Relaxed structures: P-1 Mg2V2O7(001) on R-3m Sr3V2O8(0001)

3 cells of Mg2V2O7(001) on 3 of Sr3V2O8(0001), with [010] along [1-210]; the film is strained by +4.6% and −1.4% in the plane and −0.9% along its normal. The learned potential PET-MAD placed the film on the substrate, for up to three pairs of terminations. DFT then relaxed up to 6 Å on each side of the interface, with the rest of the substrate held and the rest of the film rigid, and the same atoms of each slab alone.

The interface (24 Mg, 156 O, 27 Sr and 42 V atoms), relaxed in r2SCAN+rVV10:
249
Lattice="5.5787 0 0 -2.7894 14.4939 0 0 0 53.76" pbc="T T F"
Sr 5.482 0.011 7.263
Sr 2.693 4.842 7.263
Sr -0.097 9.674 7.263
O 2.416 0.122 7.505
O -0.373 4.954 7.505
O 2.416 9.785 7.505
O 4.235 2.178 7.692
O 1.446 7.01 7.692
O -1.344 11.841 7.692
O 1.511 2.726 7.892
O -1.278 7.558 7.892
O 1.511 12.389 7.892
V 2.739 1.606 8.276
V -0.05 6.438 8.276
V 2.739 11.269 8.276
O 2.981 4.674 9.543
O 0.192 9.505 9.543
O -2.598 14.337 9.543
Sr -0.165 3.414 9.681
Sr 2.624 8.245 9.681
Sr -0.165 13.076 9.681
O 2.885 1.289 9.949
O 0.095 6.12 9.949
O 2.885 10.952 9.949
V 5.573 0.002 11.221
V 2.784 4.833 11.221
V -0.006 9.664 11.221
O -0.07 1.635 11.716
O 2.719 6.466 11.716
O -0.07 11.297 11.716
O 1.397 3.991 11.753
O -1.392 8.823 11.753
O 1.397 13.654 11.753
O 4.156 4.078 11.888
O 1.367 8.909 11.888
O -1.423 13.741 11.888
Sr 2.789 1.61 12.361
Sr 0 6.442 12.361
Sr 2.789 11.273 12.361
Sr 0 3.221 13.781
Sr 2.789 8.052 13.781
Sr 0 12.883 13.781
O 1.395 0.806 14.379
O 4.183 0.806 14.379
O 2.789 3.22 14.379
O 1.394 5.637 14.379
O 4.185 5.637 14.379
O 0 8.051 14.379
O -1.395 10.468 14.379
O 1.395 10.468 14.379
O 2.789 12.883 14.379
V 0 0 14.964
V 2.789 4.831 14.964
V 0 9.663 14.964
O 0 3.221 16.191
O 2.789 8.052 16.191
O 0 12.883 16.191
Sr 2.789 1.61 16.427
Sr 0 6.442 16.427
Sr 2.789 11.273 16.427
O 0 0 16.663
O 2.789 4.831 16.663
O 0 9.663 16.663
V 0 3.221 17.89
V 2.789 8.052 17.89
V 0 12.883 17.89
O 2.789 0.001 18.474
O 1.395 2.415 18.474
O 4.183 2.415 18.474
O 0 4.832 18.474
O -1.394 7.247 18.474
O 1.394 7.247 18.474
O 2.789 9.664 18.474
O -1.395 12.078 18.474
O 1.395 12.078 18.474
Sr 0 0 19.072
Sr 2.789 4.831 19.072
Sr 0 9.663 19.072
Sr 2.789 1.61 20.493
Sr 0 6.442 20.493
Sr 2.789 11.273 20.493
O 2.899 6.484 20.943
O 0.05 1.663 20.958
O 4.351 4.116 21.017
O -1.555 9.043 20.976
O -0.012 11.313 20.951
O 1.302 13.768 21.059
O 1.591 3.935 21.196
O 1.213 8.648 21.208
O -1.521 13.608 21.172
V 0.091 3.228 21.636
V 2.78 8.058 21.606
V -0.042 12.878 21.638
O 2.826 1.175 22.956
Sr 3.075 5.037 23.045
O 0.176 5.932 23.036
O 2.275 10.695 22.994
Sr 5.376 0.281 23.08
Sr -0.145 9.867 23.064
O 3.145 7.823 23.23
O -0.122 2.968 23.295
O 0.055 12.599 23.3
O 2.927 12.913 24.522
V 2.668 1.606 24.602
V 0.502 6.469 24.634
V 2.534 11.283 24.583
O 2.878 3.266 24.794
O 0.27 8.143 24.796
O 2.067 6.077 25.08
O -1.637 10.507 25.147
O 1.159 1.096 25.173
O 3.906 0.751 25.523
Sr 3.441 8.062 25.584
Sr -0.467 12.999 25.597
Sr -0.318 3.175 25.674
O 1.238 11.045 25.735
O -0.564 5.706 25.801
O 2.89 13.512 27.315
O 1.201 4.202 27.396
O 1.879 8.738 27.418
Mg 4.529 0.689 27.53
O 3.269 2.328 27.633
Mg 0.888 10.487 27.667
Mg -0.13 5.731 27.832
O -0.698 11.762 27.78
O 3.84 7 27.9
O 0.561 1.722 28.231
V 1.8 2.879 28.232
V -2.106 12.423 28.422
V 2.461 7.665 28.562
O 2.279 11.325 28.975
O 1.261 6.566 29.111
O 0.738 14.327 29.076
O 4.433 4.595 29.154
O -0.154 9.448 29.162
O 2.027 3.393 29.973
O -1.701 13.246 29.967
O 2.928 8.456 30.075
V -0.1 13.952 30.444
V 3.575 4.223 30.493
V -1.014 9.126 30.513
Mg 2.582 11.841 31.14
Mg 0.781 2.245 31.246
Mg 1.626 7.003 31.21
O 2.348 0.88 31.335
O -1.34 10.581 31.349
O 4.54 3.153 31.425
O 3.243 5.671 31.355
O 0.804 12.85 31.385
O -0.133 8.022 31.483
O 5.248 0.904 32.422
O 0.564 5.701 32.424
O 1.524 10.562 32.418
O 1.916 3.205 32.61
O 2.801 8.02 32.619
O -1.845 12.872 32.587
Mg 3.49 1.897 32.787
Mg -1.159 6.728 32.787
Mg -0.229 11.559 32.787
V 1.46 4.637 33.406
V 2.39 9.468 33.406
V -2.259 14.3 33.406
O 2.004 0.624 34.09
O 2.934 5.455 34.09
O -1.715 10.287 34.09
O 0.549 4.191 34.694
O 1.479 9.022 34.694
O 2.409 13.853 34.694
O 3.845 2.237 34.789
O -0.804 7.068 34.789
O 0.126 11.899 34.789
V 2.671 1.264 35.619
V 3.601 6.095 35.619
V -1.048 10.926 35.619
Mg -0.361 3.095 36.076
Mg 0.569 7.926 36.076
Mg 1.498 12.757 36.076
O 1.423 2.103 36.334
O 2.353 6.934 36.334
O 3.283 11.765 36.334
O 3.881 4.613 36.545
O -0.768 9.444 36.545
O 0.162 14.276 36.545
O 3.906 2 37.338
O -0.742 6.831 37.338
O 0.187 11.663 37.338
O 0.784 4.505 37.548
O 1.713 9.337 37.548
O 2.643 14.168 37.548
Mg 2.572 3.514 37.804
Mg 3.502 8.345 37.804
Mg -1.147 13.176 37.804
V 4.188 0.516 38.265
V -0.461 5.348 38.265
V 0.469 10.179 38.265
O 3.943 4.375 39.094
O -0.706 9.207 39.094
O 0.224 14.038 39.094
O 1.662 2.424 39.189
O 2.592 7.256 39.189
O -2.057 12.087 39.189
O 4.862 1.154 39.789
O 0.213 5.985 39.789
O 1.143 10.816 39.789
V 0.749 1.978 40.477
V 1.679 6.809 40.477
V 2.609 11.641 40.477
Mg 4.295 4.714 41.099
Mg -0.353 9.545 41.099
Mg 0.576 14.376 41.099
O 0.273 3.382 41.322
O 1.203 8.214 41.322
O 2.133 13.045 41.322
O 1.61 0.902 41.471
O 2.539 5.734 41.471
O 3.469 10.565 41.471
O 3.238 3.442 42.371
O -1.411 8.274 42.371
O -0.481 13.105 42.371
O 4.513 0.89 42.501
O -0.136 5.722 42.501
O 0.793 10.553 42.501
Mg 1.448 4.396 42.767
Mg 2.378 9.228 42.767
Mg -2.271 14.059 42.767
V 4.167 2.355 43.307
V -0.482 7.186 43.307
V 0.448 12.018 43.307
O 0.123 3.06 43.934
O 1.053 7.892 43.934
O 1.983 12.723 43.934
O 3.245 2.015 44.609
O 4.175 6.846 44.609
O -0.474 11.677 44.609
O 1.75 4.804 44.957
O 2.68 9.635 44.957
O -1.969 14.466 44.957
V 0.533 3.729 45.56
V 1.463 8.561 45.56
V 2.393 13.392 45.56
Mg 2.288 0.915 45.866
Mg 3.218 5.746 45.866
Mg -1.431 10.578 45.866
O -0.803 4.503 46.223
O 0.126 9.334 46.223
O 1.056 14.165 46.223
O 1.183 2.513 46.502
O 2.113 7.344 46.502
O 3.043 12.176 46.502

The strained slab of P-1 Mg2V2O7(001) alone (24 Mg, 84 O and 24 V atoms), relaxed in r2SCAN+rVV10:
132
Lattice="5.5787 0 0 -2.7894 14.4939 0 0 0 33.6" pbc="T T F"
O 1.028 4.098 7.234
O 1.958 8.93 7.234
O 2.888 13.761 7.234
O 3.003 2.102 7.508
O 3.933 6.933 7.508
O -0.716 11.764 7.509
Mg 4.569 0.866 7.862
Mg -0.08 5.697 7.861
Mg 0.85 10.528 7.862
V 1.672 2.88 8.18
V 2.602 7.711 8.18
V -2.047 12.542 8.181
O 0.449 1.809 8.788
O 1.378 6.641 8.788
O 2.308 11.472 8.789
O 4.538 4.601 9.119
O -0.111 9.432 9.119
O 0.82 14.263 9.119
O 2.095 3.545 9.803
O 3.025 8.376 9.803
O -1.624 13.208 9.803
V 3.625 4.26 10.429
V -1.024 9.091 10.429
V -0.094 13.923 10.429
Mg 0.755 2.211 10.978
Mg 1.685 7.043 10.978
Mg 2.614 11.874 10.978
O 2.348 0.891 11.239
O 3.277 5.722 11.239
O -1.372 10.553 11.239
O 4.546 3.169 11.366
O -0.103 8 11.366
O 0.827 12.831 11.367
O 5.252 0.884 12.269
O 0.603 5.715 12.268
O 1.533 10.547 12.268
O 1.907 3.222 12.42
O 2.836 8.054 12.42
O -1.812 12.885 12.42
Mg 3.501 1.898 12.643
Mg -1.148 6.729 12.643
Mg -0.218 11.56 12.643
V 1.472 4.638 13.262
V 2.401 9.469 13.262
V -2.248 14.301 13.262
O 2.016 0.625 13.946
O 2.945 5.456 13.946
O -1.704 10.288 13.946
O 3.856 2.238 14.645
O 0.56 4.192 14.55
O -0.793 7.069 14.645
O 1.49 9.023 14.55
O 0.137 11.9 14.645
O 2.42 13.854 14.55
V 2.683 1.265 15.475
V 3.612 6.096 15.475
V -1.037 10.927 15.475
Mg -0.35 3.096 15.932
Mg 0.58 7.927 15.932
Mg 1.51 12.758 15.932
O 1.435 2.104 16.19
O 2.364 6.935 16.19
O 3.294 11.766 16.19
O 3.893 4.614 16.401
O -0.756 9.445 16.401
O 0.174 14.277 16.401
O 3.918 2.001 17.194
O -0.731 6.832 17.194
O 0.199 11.664 17.194
O 0.795 4.506 17.404
O 1.725 9.338 17.404
O 2.655 14.169 17.404
Mg 2.584 3.515 17.66
Mg 3.514 8.346 17.66
Mg -1.135 13.177 17.66
V 4.2 0.517 18.121
V -0.449 5.348 18.121
V 0.481 10.18 18.121
O 1.673 2.425 19.045
O 3.954 4.376 18.95
O 2.603 7.257 19.045
O -0.695 9.208 18.95
O -2.046 12.088 19.045
O 0.235 14.039 18.95
O 4.874 1.155 19.645
O 0.225 5.986 19.645
O 1.155 10.817 19.645
V 0.761 1.979 20.332
V 1.691 6.81 20.332
V 2.621 11.642 20.332
Mg 4.307 4.715 20.955
Mg -0.342 9.546 20.955
Mg 0.588 14.377 20.955
O 0.285 3.383 21.178
O 1.215 8.215 21.178
O 2.144 13.046 21.178
O 1.621 0.903 21.327
O 2.551 5.735 21.327
O 3.481 10.566 21.327
O 3.249 3.443 22.227
O -1.399 8.275 22.227
O -0.47 13.106 22.227
O 4.524 0.891 22.357
O -0.125 5.723 22.357
O 0.805 10.554 22.357
Mg 1.46 4.397 22.623
Mg 2.389 9.229 22.623
Mg -2.259 14.06 22.623
V 4.178 2.356 23.163
V -0.471 7.187 23.163
V 0.459 12.019 23.163
O 0.135 3.061 23.791
O 1.065 7.893 23.791
O 1.994 12.724 23.791
O 3.257 2.016 24.465
O 4.186 6.847 24.465
O -0.463 11.678 24.465
O 1.762 4.805 24.813
O 2.692 9.636 24.813
O -1.957 14.467 24.813
V 0.545 3.73 25.416
V 1.475 8.562 25.416
V 2.404 13.393 25.416
Mg 2.3 0.916 25.722
Mg 3.229 5.747 25.722
Mg -1.42 10.579 25.722
O -0.792 4.504 26.08
O 0.138 9.335 26.08
O 1.068 14.166 26.08
O 1.195 2.514 26.358
O 2.125 7.345 26.358
O 3.054 12.177 26.358
